Relaxed structures: Pm-3n V3Sb(100) on Fm-3m TbN(100)

1 cell of V3Sb(100) on 2 of TbN(100), with [001] along [001]; the film is strained by +0.4% and +0.4% in the plane and +0.0% along its normal. The learned potential PET-MAD placed the film on the substrate, for up to three pairs of terminations. DFT then relaxed up to 6 Å on each side of the interface, with the rest of the substrate held and the rest of the film rigid, and the same atoms of each slab alone.

The interface (18 N, 5 Sb, 18 Tb and 15 V atoms), relaxed in r2SCAN+rVV10:
56
Lattice="3.4758 3.4758 0 -3.4758 3.4758 0 0 0 46.08" pbc="T T F"
N 1.733 1.734 6.749
Tb 0 3.474 6.715
N 1.733 5.21 6.749
Tb 0 6.95 6.715
Tb -1.734 1.739 9.088
N -0.005 3.474 9.072
N 3.47 3.474 9.072
Tb -1.734 5.214 9.088
Tb 0 0 11.531
N -1.738 1.738 11.531
N 1.738 1.738 11.531
Tb 0 3.476 11.531
N 0 0 13.989
Tb -1.738 1.738 13.989
Tb 1.738 1.738 13.989
N 0 3.476 13.989
Tb 0 0 16.447
N -1.738 1.738 16.447
N 1.738 1.738 16.447
Tb 0 3.476 16.447
N 0 0 18.905
Tb -1.738 1.738 18.905
Tb 1.738 1.738 18.905
N 0 3.476 18.905
Tb 0 0 21.362
N -1.738 1.738 21.362
N 1.738 1.738 21.362
Tb 0 3.476 21.362
N 0 0 23.841
Tb -1.738 1.738 23.829
Tb 1.738 1.738 23.762
N 0 3.477 23.848
N -1.735 1.74 26.12
Tb 0.001 0.002 26.268
Tb 0 3.476 26.256
N 1.739 1.739 26.394
V 1.74 1.742 28.244
V -0.786 0.802 29.409
V -2.676 2.692 29.41
Sb 0.008 3.486 29.414
V 1.744 1.747 30.713
Sb 0.006 0.01 31.908
V -0.855 2.624 31.884
V 0.868 4.347 31.883
V 1.744 1.746 33.11
V -0.862 0.88 34.337
V -2.597 2.618 34.336
Sb 0.009 3.487 34.336
V 1.741 1.745 35.565
Sb 0.004 0.007 36.692
V -0.857 2.622 36.825
V 0.867 4.348 36.842
V 1.739 1.744 38.071
V 2.613 4.319 39.015
V 0.838 6.092 39.014
Sb -0.011 3.47 39.415

The strained slab of Pm-3n V3Sb(100) alone (5 Sb and 15 V atoms), relaxed in r2SCAN+rVV10:
20
Lattice="3.4758 3.4758 0 -3.4758 3.4758 0 0 0 24" pbc="T T F"
V 1.7 1.702 6.428
Sb 0.019 3.498 7.387
V -0.796 0.83 7.558
V -2.65 2.683 7.558
V 1.743 1.747 8.643
V -0.853 2.627 9.909
V 0.865 4.346 9.912
Sb 0.006 0.01 9.987
V 1.743 1.746 11.2
V -0.86 0.882 12.387
V -2.595 2.62 12.386
Sb 0.011 3.489 12.387
V 1.743 1.747 13.615
Sb 0.006 0.009 14.742
V -0.855 2.624 14.875
V 0.869 4.35 14.893
V 1.741 1.746 16.121
V 2.615 4.321 17.065
V 0.839 6.093 17.064
Sb -0.009 3.471 17.466

The interface (18 N, 5 Sb, 18 Tb and 15 V atoms), relaxed in r2SCAN+rVV10:
56
Lattice="3.4758 3.4758 0 -3.4758 3.4758 0 0 0 46.08" pbc="T T F"
N 1.733 1.734 6.644
Tb 0 3.474 6.61
N 1.733 5.21 6.644
Tb 0 6.95 6.61
Tb -1.734 1.739 8.983
N -0.005 3.474 8.967
N 3.47 3.474 8.967
Tb -1.734 5.214 8.983
Tb 0 0 11.426
N -1.738 1.738 11.426
N 1.738 1.738 11.426
Tb 0 3.476 11.426
N 0 0 13.884
Tb -1.738 1.738 13.884
Tb 1.738 1.738 13.884
N 0 3.476 13.884
Tb 0 0 16.342
N -1.738 1.738 16.342
N 1.738 1.738 16.342
Tb 0 3.476 16.342
N 0 0 18.8
Tb -1.738 1.738 18.8
Tb 1.738 1.738 18.8
N 0 3.476 18.8
Tb 0 0 21.257
N -1.738 1.738 21.257
N 1.738 1.738 21.257
Tb 0 3.476 21.257
N 0.001 0.001 23.742
Tb 1.75 1.75 23.708
N 0.015 3.491 23.739
Tb 1.732 5.208 23.675
N -1.79 5.16 25.953
Tb -0.025 3.45 26.137
Tb -3.428 3.523 26.19
N 1.696 5.172 26.44
V 1.529 5.003 28.407
Sb 2.184 2.184 28.663
V -0.305 3.171 29.076
V -3.008 3.937 29.816
Sb -1.394 2.074 31.181
V 1.236 2.971 31.191
V -0.496 4.704 31.189
V -3.072 3.872 32.366
V -0.47 2.998 33.609
V 1.266 4.733 33.608
Sb -1.342 5.601 33.608
V -3.079 3.863 34.806
Sb -1.339 2.126 35.993
V 1.268 2.994 36.066
V -0.473 4.735 36.065
V -3.08 3.865 37.327
V -0.562 2.907 38.441
V 1.353 4.822 38.434
Sb -1.341 5.603 38.599
V 0.378 0.407 39.517

The strained slab of Pm-3n V3Sb(100) alone (5 Sb and 15 V atoms), relaxed in r2SCAN+rVV10:
20
Lattice="3.4758 3.4758 0 -3.4758 3.4758 0 0 0 24" pbc="T T F"
Sb -1.356 5.584 6.446
V -0.408 3.056 6.941
V 1.171 4.635 6.942
V -3.094 3.846 7.851
V 1.264 2.964 9.087
V -0.499 4.728 9.087
Sb -1.356 2.108 9.212
V -3.095 3.845 10.351
V -0.486 2.979 11.585
V 1.25 4.714 11.583
Sb -1.358 5.582 11.583
V -3.095 3.844 12.781
Sb -1.355 2.107 13.968
V 1.253 2.975 14.042
V -0.489 4.716 14.04
V -3.096 3.846 15.302
V -0.578 2.888 16.416
V 1.337 4.803 16.41
Sb -1.357 5.584 16.574
V 0.362 0.388 17.493
